Relaxed point defects in MoO3 (P21/c)

Each is one defect in a periodic cell, named by the atoms that it adds and removes. Nearby atoms may have rearranged, and its site needn't be the most stable one. Unless it was free, the lattice is the bulk crystal's, which may come from another functional.

One interstitial He atom (HeMo8O24), relaxed in r2SCAN with the lattice free:
33
Lattice="7.2307 -0.007 -0.0727 -0.0068 7.6738 0 0.079 0 7.8785" pbc="T T T"
O 3.615 0.215 1.643
O 3.634 3.571 1.643
Mo 5.456 4.135 1.603
Mo 1.784 7.325 1.639
O 1.556 1.812 1.818
O 5.696 1.973 1.773
O 2.07 5.652 2.021
O 5.178 5.807 1.994
O 7.225 7.404 2.123
Mo 5.415 0.302 2.163
Mo 1.844 3.485 2.2
O 0.027 4.055 2.197
O 5.194 3.758 3.827
O 2.098 0.024 3.858
O 5.207 0.315 3.871
O 2.087 3.475 3.904
Mo 5.447 4.087 5.498
Mo 1.872 7.373 5.533
O 7.254 7.429 5.53
O 0.066 4.031 5.604
O 2.089 5.651 5.641
O 5.232 5.809 5.606
O 5.72 1.976 6.024
O 3.652 0.194 6.1
Mo 5.503 0.254 6.135
O 1.617 1.81 6.063
O 3.686 3.592 6.102
Mo 1.836 3.532 6.173
He 3.686 5.736 7.715
O 1.618 3.853 7.85
O 5.747 4.141 7.773
O 1.618 7.323 7.814
O 5.747 7.604 7.807

One O vacancy (Mo16O47), relaxed in r2SCAN:
63
Lattice="7.1919 -7.6202 0.0009 0 -15.2404 0 7.0401 0 -7.8251" pbc="T T T"
O 8.512 -15.382 -7.778
O 12.805 -7.647 -7.808
O 8.467 -4.3 -7.722
O 9.068 -9.696 -6.4
O 10.674 -11.756 -6.255
Mo 12.448 -18.812 -6.195
Mo 12.466 -11.209 -6.166
Mo 8.83 -7.974 -6.239
O 10.649 -7.455 -6.186
O 10.629 -19.396 -6.104
Mo 8.82 -15.607 -6.124
O 10.624 -15.033 -6.052
O 9.081 -17.335 -5.98
O 12.145 -17.125 -5.862
O 5.532 -13.304 -5.935
O 5.559 -5.708 -5.941
O 12.21 -9.519 -5.814
O 7.081 -11.211 -5.715
O 7.033 -8.006 -5.68
Mo 5.246 -14.993 -5.597
O 8.631 -13.474 -5.603
Mo 8.885 -11.749 -5.614
Mo 5.246 -7.393 -5.587
O 7.044 -15.556 -5.49
O 8.63 -5.907 -5.52
O 7.104 -3.655 -5.502
Mo 8.875 -19.436 -5.435
O 9.163 -8.261 -4.069
O 5.037 -11.409 -3.968
O 9.2 -11.371 -3.98
O 4.914 -3.876 -3.965
O 4.918 -14.997 -3.905
O 5.09 -7.425 -3.873
O 9.216 -15.659 -3.842
O 9.231 -19.259 -3.704
Mo 8.905 -8.114 -2.359
O 7.116 -19.079 -2.341
O 7.063 -15.06 -2.256
O 7.153 -11.701 -2.268
Mo 5.375 -11.202 -2.298
Mo 5.272 -3.592 -2.306
O 5.278 -17.048 -2.181
Mo 8.954 -15.318 -2.196
O 5.661 -9.428 -2.157
O 7.378 -7.193 -2.25
O 1.975 -5.831 -2.162
O 3.273 -15.045 -1.798
O 5.155 -13.207 -1.814
O 5.242 -5.666 -1.816
Mo 5.308 -14.978 -1.727
Mo 1.706 -11.225 -1.697
O 3.558 -11.11 -1.674
O 8.686 -9.75 -1.749
O 3.615 -7.825 -1.612
Mo 5.387 -7.426 -1.65
Mo 1.723 -4.127 -1.568
O 3.519 -3.727 -1.586
O 1.446 -9.488 -1.471
O 1.481 -12.012 -0.193
O 5.631 -18.84 -0.071
O 5.496 -15.267 -0.046
O 5.755 -11.2 -0.025
O 1.471 -7.407 -0.015
